Relaxed structures from a DFT study of these cases:
- MoCl5 adsorbed on a full inhibitor layer of trimethoxy(propyl)silane (bound by Si(nPr)(OMe)3 + H* → SiC5H13O2* + CH4O; 1.8 per nm²) on TiN(111), with a full layer of O in the places of the next N, and H on one O in three
- the reaction O-H* + MoCl5 → O-MoCl4* + HCl at a full inhibitor layer of trimethoxy(propyl)silane (bound by Si(nPr)(OMe)3 + H* → SiC5H13O2* + CH4O; 1.8 per nm²) on TiN(111), with a full layer of O in the places of the next N, and H on one O in three
- the reaction O-[C5H13O2Si]* + MoCl5 → O-MoCl4* + [C5H13O2Si]Cl at a full inhibitor layer of trimethoxy(propyl)silane (bound by Si(nPr)(OMe)3 + H* → SiC5H13O2* + CH4O; 1.8 per nm²) on TiN(111), with a full layer of O in the places of the next N, and H on one O in three
- MoCl5 adsorbed on a full inhibitor layer of trimethoxy(propyl)silane (bound by Si(nPr)(OMe)3 + H* → SiC5H13O2* + CH4O; 1.8 per nm²), less one molecule per cell, on TiN(111), with a full layer of O in the places of the next N, and H on one O in three
- the reaction O-H* + MoCl5 → O-MoCl4* + HCl at a full inhibitor layer of trimethoxy(propyl)silane (bound by Si(nPr)(OMe)3 + H* → SiC5H13O2* + CH4O; 1.8 per nm²), less one molecule per cell, on TiN(111), with a full layer of O in the places of the next N, and H on one O in three

They can include metastable forms and reference structures, such as a clean host or a free molecule. Learned potentials proposed many of the starting structures, and made any amorphous part.

A slab (C15Cl4H42MoN63O48Si3Ti84, net moment 2 μB), relaxed in r2SCAN+rVV10 with the first 84 atoms held:
260
Lattice="13.6884 0 0 -6.8442 11.8545 0 0 0 27.5" pbc="T T F"
O 4.563 0 6
O 1.629 0.565 6
O 12.385 1.129 6
O 9.452 1.694 6
O 6.518 2.258 6
O 3.585 2.823 6
O 0.652 3.387 6
O -2.281 3.952 6
O 8.474 4.516 6
O 5.541 5.081 6
O 2.607 5.645 6
O -0.326 6.21 6
O -3.259 6.774 6
O 7.496 7.339 6
O 4.563 7.903 6
O 1.63 8.467 6
O -1.304 9.032 6
O -4.237 9.597 6
O 6.518 10.161 6
O 3.585 10.726 6
O 0.652 11.29 6
Ti 9.126 0 6.95
Ti 6.192 0.565 6.95
Ti 3.259 1.129 6.95
Ti 0.326 1.694 6.95
Ti 11.081 2.258 6.95
Ti 8.148 2.823 6.95
Ti 5.215 3.387 6.95
Ti 2.281 3.952 6.95
Ti -0.652 4.516 6.95
Ti 10.103 5.081 6.95
Ti 7.17 5.645 6.95
Ti 4.237 6.21 6.95
Ti 1.304 6.774 6.95
Ti -1.63 7.339 6.95
Ti -4.563 7.903 6.95
Ti 6.192 8.467 6.95
Ti 3.259 9.032 6.95
Ti 0.326 9.597 6.95
Ti -2.607 10.161 6.95
Ti -5.541 10.726 6.95
Ti 5.215 11.29 6.95
N 0 0 8.169
N 10.755 0.565 8.169
N 7.822 1.129 8.169
N 4.889 1.694 8.169
N 1.956 2.258 8.169
N -0.978 2.823 8.169
N 9.777 3.387 8.169
N 6.844 3.952 8.169
N 3.911 4.516 8.169
N 0.978 5.081 8.169
N -1.956 5.645 8.169
N 8.8 6.21 8.169
N 5.866 6.774 8.169
N 2.933 7.339 8.169
N 0 7.903 8.169
N -2.933 8.467 8.169
N 7.822 9.032 8.169
N 4.889 9.597 8.169
N 1.956 10.161 8.169
N -0.978 10.726 8.169
N -3.911 11.29 8.169
Ti 4.563 0 9.389
Ti 1.629 0.565 9.389
Ti 12.385 1.129 9.389
Ti 9.452 1.694 9.389
Ti 6.518 2.258 9.389
Ti 3.585 2.823 9.389
Ti 0.652 3.387 9.389
Ti -2.281 3.952 9.389
Ti 8.474 4.516 9.389
Ti 5.541 5.081 9.389
Ti 2.607 5.645 9.389
Ti -0.326 6.21 9.389
Ti -3.259 6.774 9.389
Ti 7.496 7.339 9.389
Ti 4.563 7.903 9.389
Ti 1.63 8.467 9.389
Ti -1.304 9.032 9.389
Ti -4.237 9.597 9.389
Ti 6.518 10.161 9.389
Ti 3.585 10.726 9.389
Ti 0.652 11.29 9.389
N 6.197 0.57 10.614
N 3.268 1.125 10.62
N 0.327 1.695 10.617
N 11.083 2.252 10.609
N 8.147 2.821 10.613
N 5.215 3.391 10.617
N 2.287 3.943 10.613
N -0.646 4.519 10.604
N 10.107 5.079 10.612
N 7.171 5.644 10.613
N 4.243 6.205 10.615
N 1.314 6.773 10.61
N -1.627 7.34 10.609
N 9.122 7.899 10.612
N 6.19 8.469 10.612
N 3.266 9.031 10.612
N 0.325 9.6 10.608
N -2.607 10.158 10.606
N -5.538 10.728 10.62
N 5.217 11.289 10.613
N 2.28 11.851 10.609
Ti 10.741 0.574 11.835
Ti 4.906 1.699 11.833
Ti 1.968 2.244 11.834
Ti -0.989 2.835 11.824
Ti 9.783 3.383 11.819
Ti 6.853 3.939 11.845
Ti 0.993 5.085 11.82
Ti -1.949 5.64 11.84
Ti 8.804 6.206 11.848
Ti 5.876 6.786 11.847
Ti 2.943 7.337 11.828
Ti 0.018 7.899 11.805
Ti -2.936 8.463 11.826
Ti 7.825 9.021 11.818
Ti 1.96 10.144 11.834
Ti -0.973 10.738 11.825
Ti 6.844 11.848 11.833
Ti 7.832 1.125 11.85
Ti 3.909 4.516 11.86
Ti 4.896 9.592 11.853
Ti -3.902 11.284 11.856
N -0.331 6.206 13.047
N -3.266 6.775 13.044
N -1.298 9.025 13.041
N 4.559 0.003 13.067
N 1.629 0.572 13.069
N 12.397 1.121 13.058
N 9.459 1.7 13.072
N 6.51 2.253 13.082
N 3.596 2.812 13.089
N 0.658 3.387 13.061
N -2.269 3.94 13.054
N 8.481 4.527 13.057
N 5.532 5.066 13.063
N 2.616 5.635 13.062
N 7.497 7.341 13.078
N 4.548 7.891 13.076
N 1.634 8.464 13.058
N -4.24 9.599 13.06
N 6.532 10.153 13.078
N 3.606 10.723 13.055
N 0.661 11.311 13.057
Ti 11.124 2.216 14.237
Ti 8.131 2.858 14.194
Ti 10.164 5.084 14.193
Ti 1.296 6.726 14.172
Ti -4.536 7.937 14.218
Ti 0.336 9.669 14.218
Ti 2.337 11.806 14.246
Ti 6.133 0.545 14.261
Ti 3.261 1.129 14.304
Ti 0.341 1.696 14.316
Ti 5.218 3.388 14.331
Ti 2.276 3.96 14.314
Ti -0.641 4.512 14.295
Ti 7.097 5.626 14.254
Ti 4.269 6.17 14.272
Ti -1.702 7.318 14.25
Ti 6.145 8.448 14.253
Ti 3.269 9.082 14.265
Ti -2.613 10.16 14.303
Ti -5.531 10.782 14.266
Ti 5.208 11.281 14.323
O -0.007 0.013 15.242
O 1.941 2.276 15.238
O -0.97 2.827 15.241
O 6.887 3.952 15.222
O -2.91 8.47 15.222
O 1.938 10.144 15.25
O -0.988 10.687 15.206
O -3.891 11.256 15.245
O 10.766 0.564 15.264
O 3.895 4.506 15.264
O 0.975 5.09 15.26
O -1.938 5.65 15.255
O 8.803 6.205 15.335
O 5.87 6.762 15.251
O -0.017 7.928 15.29
O 4.904 9.601 15.262
O 7.854 1.139 15.354
O 4.916 1.666 15.462
O 9.787 3.408 15.501
O 2.873 7.334 15.511
O 7.825 9.009 15.491
H 8.021 1.245 16.314
H 8.835 5.955 16.294
H 0.271 7.92 16.251
Si 9.786 3.482 17.16
H -1.667 4.291 17.22
Si 2.685 7.403 17.183
Si 7.899 8.965 17.189
H 5.646 8.063 17.324
H -0.713 6.496 17.444
H -3.123 10.019 17.446
H 3.247 10.774 17.421
H 12.3 1.787 17.502
O 8.908 4.837 17.523
O 1.057 7.555 17.512
O 9.008 2.118 17.638
O -4.353 8.335 17.62
H -0.008 0.38 17.705
H 2.979 5.012 17.688
H 6.837 6.863 17.718
O 3.405 8.742 17.715
O -5.828 10.483 17.742
H 5.794 10.808 17.661
Cl 2.806 1.146 17.837
Mo 5.005 1.513 17.814
Cl 5.835 3.598 17.848
Cl -0.387 11.627 17.827
H 0.546 3.231 17.949
C 11.445 3.704 17.943
H 4.448 5.922 17.878
C 6.561 7.908 17.896
H -2.327 8.493 17.865
H 0.674 5.551 17.995
C 0.199 6.529 18.044
C -3.217 9.1 18.026
C 3.372 5.956 18.081
C 2.922 10.009 18.13
C 6.708 11.23 18.092
H 1.832 10.02 18.187
C 12.25 2.472 18.35
C -0.036 2.86 18.798
H -2.369 4.367 18.809
C 8.749 5.287 18.876
C 8.863 1.786 19.028
H 9.17 6.288 18.953
H 8.958 0.706 19.132
H 7.686 5.309 19.116
H -0.049 6.78 19.076
H -3.303 9.359 19.085
H 3.338 10.226 19.118
H 11.741 1.932 19.154
H 0.509 2.021 19.229
H 6.614 11.267 19.182
H 7.879 2.094 19.385
C 6.251 8.161 19.386
H 5.579 9.022 19.447
H 9.638 2.268 19.629
H -0.077 3.649 19.555
H 9.248 4.622 19.583
C 3.122 6.077 19.595
H 2.048 6.064 19.796
H 5.671 7.313 19.762
H 3.478 7.051 19.946
H 8.017 9.277 20.016
Cl 5.055 1.461 20.149
H 3.433 3.981 20.072
H 4.865 4.971 20.275
H 8.119 7.549 20.336
C 7.437 8.4 20.315
C 3.78 4.964 20.398
H 7.09 8.566 21.337
H 3.559 5.062 21.463

A slab (C15Cl5H43MoN63O48Si3Ti84, net moment 2 μB), relaxed in r2SCAN+rVV10 with the first 84 atoms held:
262
Lattice="13.6884 0 0 -6.8442 11.8545 0 0 0 27.5" pbc="T T F"
O 4.563 0 6
O 1.629 0.565 6
O 12.385 1.129 6
O 9.452 1.694 6
O 6.518 2.258 6
O 3.585 2.823 6
O 0.652 3.387 6
O -2.281 3.952 6
O 8.474 4.516 6
O 5.541 5.081 6
O 2.607 5.645 6
O -0.326 6.21 6
O -3.259 6.774 6
O 7.496 7.339 6
O 4.563 7.903 6
O 1.63 8.467 6
O -1.304 9.032 6
O -4.237 9.597 6
O 6.518 10.161 6
O 3.585 10.726 6
O 0.652 11.29 6
Ti 9.126 0 6.95
Ti 6.192 0.565 6.95
Ti 3.259 1.129 6.95
Ti 0.326 1.694 6.95
Ti 11.081 2.258 6.95
Ti 8.148 2.823 6.95
Ti 5.215 3.387 6.95
Ti 2.281 3.952 6.95
Ti -0.652 4.516 6.95
Ti 10.103 5.081 6.95
Ti 7.17 5.645 6.95
Ti 4.237 6.21 6.95
Ti 1.304 6.774 6.95
Ti -1.63 7.339 6.95
Ti -4.563 7.903 6.95
Ti 6.192 8.467 6.95
Ti 3.259 9.032 6.95
Ti 0.326 9.597 6.95
Ti -2.607 10.161 6.95
Ti -5.541 10.726 6.95
Ti 5.215 11.29 6.95
N 0 0 8.169
N 10.755 0.565 8.169
N 7.822 1.129 8.169
N 4.889 1.694 8.169
N 1.956 2.258 8.169
N -0.978 2.823 8.169
N 9.777 3.387 8.169
N 6.844 3.952 8.169
N 3.911 4.516 8.169
N 0.978 5.081 8.169
N -1.956 5.645 8.169
N 8.8 6.21 8.169
N 5.866 6.774 8.169
N 2.933 7.339 8.169
N 0 7.903 8.169
N -2.933 8.467 8.169
N 7.822 9.032 8.169
N 4.889 9.597 8.169
N 1.956 10.161 8.169
N -0.978 10.726 8.169
N -3.911 11.29 8.169
Ti 4.563 0 9.389
Ti 1.629 0.565 9.389
Ti 12.385 1.129 9.389
Ti 9.452 1.694 9.389
Ti 6.518 2.258 9.389
Ti 3.585 2.823 9.389
Ti 0.652 3.387 9.389
Ti -2.281 3.952 9.389
Ti 8.474 4.516 9.389
Ti 5.541 5.081 9.389
Ti 2.607 5.645 9.389
Ti -0.326 6.21 9.389
Ti -3.259 6.774 9.389
Ti 7.496 7.339 9.389
Ti 4.563 7.903 9.389
Ti 1.63 8.467 9.389
Ti -1.304 9.032 9.389
Ti -4.237 9.597 9.389
Ti 6.518 10.161 9.389
Ti 3.585 10.726 9.389
Ti 0.652 11.29 9.389
N 6.204 0.567 10.604
N 3.267 1.123 10.614
N 0.323 1.691 10.616
N 11.091 2.276 10.597
N 8.152 2.818 10.614
N 5.216 3.399 10.616
N 2.284 3.949 10.614
N -0.645 4.525 10.608
N 10.101 5.079 10.614
N 7.182 5.638 10.605
N 4.237 6.216 10.622
N 1.315 6.781 10.618
N -1.647 7.331 10.598
N 9.111 7.894 10.618
N 6.19 8.469 10.621
N 3.272 9.025 10.614
N 0.337 9.596 10.608
N -2.605 10.157 10.605
N -5.541 10.722 10.618
N 5.216 11.284 10.613
N 2.285 11.843 10.607
Ti 10.762 0.612 11.781
Ti 7.853 1.114 11.839
Ti 4.914 1.692 11.814
Ti 1.961 2.244 11.812
Ti -0.978 2.848 11.822
Ti 9.785 3.385 11.834
Ti 6.877 3.947 11.831
Ti 1 5.098 11.831
Ti -1.965 5.642 11.837
Ti 5.911 6.754 11.809
Ti -0.042 7.893 11.779
Ti -2.95 8.465 11.826
Ti -0.96 10.725 11.823
Ti -3.908 11.276 11.846
Ti 3.908 4.533 11.866
Ti 8.797 6.189 11.873
Ti 2.944 7.377 11.903
Ti 7.812 9.025 11.853
Ti 4.871 9.595 11.889
Ti 1.985 10.115 11.854
Ti 6.838 11.84 11.853
N 4.566 0.002 13.044
N 1.572 8.439 13.013
N -1.28 9.009 13.039
N 3.62 10.782 12.993
N 0.666 11.297 13.042
N 1.626 0.567 13.065
N 12.397 1.111 13.054
N 9.467 1.694 13.06
N 6.52 2.259 13.056
N 3.59 2.84 13.052
N 0.656 3.383 13.063
N -2.269 3.941 13.069
N 8.471 4.529 13.086
N 5.529 5.087 13.078
N 2.613 5.647 13.071
N -0.321 6.203 13.056
N -3.268 6.759 13.053
N 7.478 7.347 13.104
N 4.591 7.865 13.051
N -4.235 9.605 13.059
N 6.508 10.138 13.093
Ti 3.28 1.206 14.222
Ti 11.122 2.172 14.224
Ti 8.118 2.857 14.196
Ti 10.154 5.063 14.232
Ti 1.35 6.785 14.215
Ti -1.69 7.314 14.242
Ti -4.512 7.94 14.205
Ti 0.411 9.631 14.207
Ti -2.542 10.118 14.199
Ti -5.576 10.751 14.221
Ti 2.361 11.773 14.172
Ti 6.131 0.519 14.263
Ti 0.347 1.67 14.328
Ti 5.206 3.409 14.329
Ti 2.257 3.988 14.309
Ti -0.655 4.508 14.324
Ti 7.069 5.643 14.285
Ti 4.186 6.256 14.313
Ti 6.046 8.445 14.254
Ti 5.179 11.212 14.31
O 4.919 1.688 15.229
O -0.961 2.809 15.226
O 3.901 4.491 15.248
O 0.962 5.07 15.241
O -2.906 8.467 15.235
O 1.999 10.172 15.235
O -0.955 10.713 15.212
O 13.682 0.005 15.252
O 10.753 0.533 15.253
O 7.826 1.098 15.297
O 1.963 2.258 15.25
O 6.849 3.937 15.26
O -1.937 5.636 15.254
O 5.849 6.791 15.265
O -0.018 7.918 15.317
O -3.87 11.331 15.305
O 8.809 6.207 15.363
O 4.864 9.584 15.392
O 9.801 3.32 15.536
O 2.821 7.3 15.543
O 8.039 9.08 15.574
Ti 3.16 9.045 16.218
H 8.088 1.221 16.252
H 8.846 6.393 16.327
H -0.117 7.7 16.288
H -3.854 11.107 16.278
H 3.427 2.667 17.203
Si 9.867 3.084 17.182
Si -5.234 9.177 17.192
H 12.125 0.983 17.261
H -1.879 10.438 17.311
H -1.466 3.581 17.353
O 8.945 1.738 17.476
H 5.132 2.542 17.465
H 6.412 7.018 17.519
O -3.91 10.125 17.505
H 7.193 5.432 17.613
O 8.846 7.645 17.638
H -2.324 8.753 17.599
H 6.155 9.779 17.577
O 5.147 5.449 17.697
H 7.254 11.104 17.754
H 0.576 1.956 17.886
O 9.071 4.336 17.887
Cl -0.214 6.639 17.905
Cl 1.409 9.549 17.896
C -2.555 9.784 17.859
C 4.186 2.708 17.992
C 11.545 2.963 17.951
H 0.91 4.163 17.96
C 6.388 6.051 18.004
C 7.096 10.06 18.05
Mo 2.136 7.25 18.064
C 12.156 1.574 18.18
Cl 4.306 8.372 18.233
O 2.689 5.142 18.318
H 9.668 0.024 18.391
H 3.417 0.765 18.533
Si 4.211 4.47 18.541
C 9.032 0.878 18.619
H 5.878 0.614 18.721
C -0.105 1.667 18.689
C 1.604 4.293 18.784
H 9.972 6.399 18.804
H 8.03 0.524 18.852
H 11.562 1.031 18.916
H 11.471 3.485 18.915
C 9.392 7.311 18.921
H -2.428 9.948 18.931
C 3.974 1.577 19.015
H 0.236 0.718 19.096
H 2.007 3.33 19.086
H 6.495 6.188 19.084
H 7.751 3.386 19.192
C 8.595 4.081 19.213
H -3.641 8.095 19.295
C 5.292 1.032 19.545
H 9.43 1.409 19.483
H -0.034 2.405 19.493
H 1.122 4.779 19.63
H 8.584 7.158 19.639
C 6.989 9.943 19.576
H 8.263 5.015 19.652
H 6.752 8.909 19.845
H 3.36 1.905 19.86
H 9.385 3.669 19.85
H 6.122 10.526 19.904
H 5.881 1.823 20.017
H -5.175 11.42 20.073
H -4.602 9.767 20.159
H 5.14 0.244 20.285
C -5.467 10.404 20.348
Cl 1.952 7.357 20.384
Cl 4.674 4.594 20.546
H -5.656 10.388 21.422

A molecule (C5ClH13O2Si), relaxed in r2SCAN+rVV10:
22
C5ClH13O2Si
Si 0.785 0.207 0.582
C -1.803 -1.224 -1.071
C -0.58 -2.008 -0.612
C 0.029 -1.476 0.694
H -2.228 -1.654 -1.979
H -2.581 -1.232 -0.303
H -1.554 -0.181 -1.279
H -0.856 -3.057 -0.471
H 0.182 -1.994 -1.396
H -0.727 -1.467 1.489
H 0.819 -2.147 1.047
C -1.253 1.844 1.271
O -0.253 1.441 0.348
H -1.747 2.726 0.866
H -1.999 1.056 1.411
H -0.813 2.095 2.24
C 2.589 1.351 -1.052
O 1.828 0.216 -0.655
H 3.267 1.66 -0.253
H 3.176 1.068 -1.925
H 1.935 2.185 -1.312
Cl 1.784 0.595 2.359

A slab (C10Cl5H31MoN63O46Si2Ti84, net moment 2 μB), relaxed in r2SCAN+rVV10 with the first 84 atoms held:
242
Lattice="13.6884 0 0 -6.8442 11.8545 0 0 0 27.5" pbc="T T F"
O 4.563 0 6
O 1.629 0.565 6
O 12.385 1.129 6
O 9.452 1.694 6
O 6.518 2.258 6
O 3.585 2.823 6
O 0.652 3.387 6
O -2.281 3.952 6
O 8.474 4.516 6
O 5.541 5.081 6
O 2.607 5.645 6
O -0.326 6.21 6
O -3.259 6.774 6
O 7.496 7.339 6
O 4.563 7.903 6
O 1.63 8.467 6
O -1.304 9.032 6
O -4.237 9.597 6
O 6.518 10.161 6
O 3.585 10.726 6
O 0.652 11.29 6
Ti 9.126 0 6.95
Ti 6.192 0.565 6.95
Ti 3.259 1.129 6.95
Ti 0.326 1.694 6.95
Ti 11.081 2.258 6.95
Ti 8.148 2.823 6.95
Ti 5.215 3.387 6.95
Ti 2.281 3.952 6.95
Ti -0.652 4.516 6.95
Ti 10.103 5.081 6.95
Ti 7.17 5.645 6.95
Ti 4.237 6.21 6.95
Ti 1.304 6.774 6.95
Ti -1.63 7.339 6.95
Ti -4.563 7.903 6.95
Ti 6.192 8.467 6.95
Ti 3.259 9.032 6.95
Ti 0.326 9.597 6.95
Ti -2.607 10.161 6.95
Ti -5.541 10.726 6.95
Ti 5.215 11.29 6.95
N 0 0 8.169
N 10.755 0.565 8.169
N 7.822 1.129 8.169
N 4.889 1.694 8.169
N 1.956 2.258 8.169
N -0.978 2.823 8.169
N 9.777 3.387 8.169
N 6.844 3.952 8.169
N 3.911 4.516 8.169
N 0.978 5.081 8.169
N -1.956 5.645 8.169
N 8.8 6.21 8.169
N 5.866 6.774 8.169
N 2.933 7.339 8.169
N 0 7.903 8.169
N -2.933 8.467 8.169
N 7.822 9.032 8.169
N 4.889 9.597 8.169
N 1.956 10.161 8.169
N -0.978 10.726 8.169
N -3.911 11.29 8.169
Ti 4.563 0 9.389
Ti 1.629 0.565 9.389
Ti 12.385 1.129 9.389
Ti 9.452 1.694 9.389
Ti 6.518 2.258 9.389
Ti 3.585 2.823 9.389
Ti 0.652 3.387 9.389
Ti -2.281 3.952 9.389
Ti 8.474 4.516 9.389
Ti 5.541 5.081 9.389
Ti 2.607 5.645 9.389
Ti -0.326 6.21 9.389
Ti -3.259 6.774 9.389
Ti 7.496 7.339 9.389
Ti 4.563 7.903 9.389
Ti 1.63 8.467 9.389
Ti -1.304 9.032 9.389
Ti -4.237 9.597 9.389
Ti 6.518 10.161 9.389
Ti 3.585 10.726 9.389
Ti 0.652 11.29 9.389
N 6.199 0.564 10.609
N 3.265 1.124 10.615
N 0.323 1.696 10.609
N 11.081 2.254 10.609
N 8.149 2.82 10.613
N 5.217 3.389 10.611
N 2.285 3.947 10.608
N -0.648 4.513 10.606
N 10.107 5.083 10.615
N 7.174 5.651 10.612
N 4.24 6.208 10.609
N 1.305 6.778 10.61
N -1.623 7.34 10.613
N 9.125 7.898 10.613
N 6.194 8.471 10.61
N 3.267 9.03 10.614
N 0.327 9.598 10.61
N -2.607 10.155 10.611
N -5.537 10.726 10.615
N 5.216 11.287 10.615
N 2.28 11.848 10.608
Ti 10.741 0.567 11.839
Ti 7.841 1.123 11.832
Ti 4.905 1.688 11.829
Ti 1.957 2.243 11.809
Ti -0.989 2.826 11.838
Ti 9.78 3.387 11.821
Ti 6.86 3.956 11.831
Ti 3.909 4.517 11.846
Ti 0.989 5.086 11.818
Ti -1.944 5.644 11.838
Ti 5.865 6.786 11.837
Ti 2.938 7.34 11.824
Ti 0.014 7.908 11.838
Ti -2.931 8.461 11.841
Ti 7.827 9.027 11.84
Ti 1.961 10.148 11.841
Ti -0.979 10.729 11.838
Ti -3.896 11.283 11.839
Ti -6.838 11.851 11.834
Ti 8.804 6.197 11.855
Ti 4.895 9.591 11.85
N 1.63 0.568 13.066
N 12.404 1.129 13.051
N 9.457 1.696 13.067
N 6.511 2.257 13.057
N 3.591 2.827 13.056
N 0.663 3.386 13.058
N -2.27 3.945 13.055
N 8.482 4.523 13.063
N 5.543 5.06 13.051
N 2.618 5.638 13.051
N -0.331 6.2 13.057
N -3.265 6.777 13.066
N 7.511 7.331 13.074
N 4.562 7.901 13.075
N 1.622 8.461 13.059
N -1.291 9.018 13.067
N -4.234 9.605 13.072
N 6.505 10.151 13.073
N 3.598 10.722 13.059
N 0.657 11.308 13.065
N -2.292 11.851 13.066
Ti 3.268 1.183 14.25
Ti 11.117 2.215 14.238
Ti 8.121 2.855 14.177
Ti 10.166 5.081 14.203
Ti 4.282 6.182 14.237
Ti 1.303 6.715 14.181
Ti 3.217 9.049 14.208
Ti 6.118 0.534 14.269
Ti 0.341 1.7 14.323
Ti 5.22 3.393 14.34
Ti 2.276 3.951 14.292
Ti -0.642 4.517 14.305
Ti 7.108 5.628 14.257
Ti -1.695 7.315 14.279
Ti -4.555 7.976 14.287
Ti 6.246 8.419 14.269
Ti 0.338 9.664 14.253
Ti -2.566 10.126 14.261
Ti -5.595 10.712 14.255
Ti 5.226 11.355 14.27
Ti 2.327 11.802 14.256
O 0.009 0.021 15.234
O 4.903 1.702 15.25
O 1.957 2.262 15.247
O -0.967 2.827 15.229
O 3.914 4.507 15.231
O -2.921 8.461 15.25
O 10.748 0.567 15.269
O 7.818 1.131 15.34
O 6.857 3.936 15.255
O 0.985 5.08 15.257
O -1.936 5.635 15.265
O 5.864 6.769 15.263
O 0.011 7.908 15.339
O 7.821 9.037 15.259
O 1.958 10.151 15.255
O -0.969 10.723 15.251
O 8.807 6.195 15.352
O 4.885 9.592 15.366
O -3.912 11.287 15.36
O 9.796 3.37 15.474
O 2.93 7.307 15.479
H 7.986 1.367 16.288
H 8.815 5.931 16.308
H 0.304 7.837 16.288
H 4.712 9.481 16.329
H -3.934 11.265 16.374
Si 9.718 3.357 17.15
Si 2.875 7.295 17.156
H 12.176 1.55 17.277
H 2.444 4.286 17.294
H -1.777 4.202 17.38
H 4.665 5.749 17.36
H 0.411 3.107 17.53
O 8.841 4.696 17.491
O 1.271 7.428 17.541
O 3.578 8.727 17.549
O 8.802 2.047 17.561
H 4.704 3.273 17.575
H 9.968 0.337 17.814
H 0.371 5.583 17.897
C 11.366 3.453 17.971
C 3.757 5.889 17.962
Cl 6.497 10.732 18.039
H 6.918 4.147 18.056
C 12.241 2.201 18.151
C 3.051 4.538 18.165
Cl -4.259 7.939 18.171
C 9.202 0.907 18.343
Cl -3.945 11.236 18.297
C 0.011 2.565 18.391
C 4.034 3.406 18.428
C 7.747 4.75 18.427
C 0.472 6.562 18.366
H 8.315 0.291 18.485
H 0.627 1.676 18.538
H 7.446 5.791 18.521
H -0.509 7.026 18.465
H 3.514 2.46 18.59
H 11.193 3.935 18.943
H 4.13 6.272 18.921
C 3.351 9.273 18.858
H 2.329 9.653 18.923
H 11.869 1.614 18.995
H 2.358 4.613 19.007
H 4.07 10.074 19.012
Mo 8.131 9.558 19.099
H 9.577 1.225 19.316
H 0.115 3.203 19.273
H 4.645 3.615 19.311
H 8.064 4.387 19.407
H 0.92 6.457 19.354
H 3.52 8.519 19.63
Cl 6.529 7.958 19.793
Cl -5.073 10.161 21.206
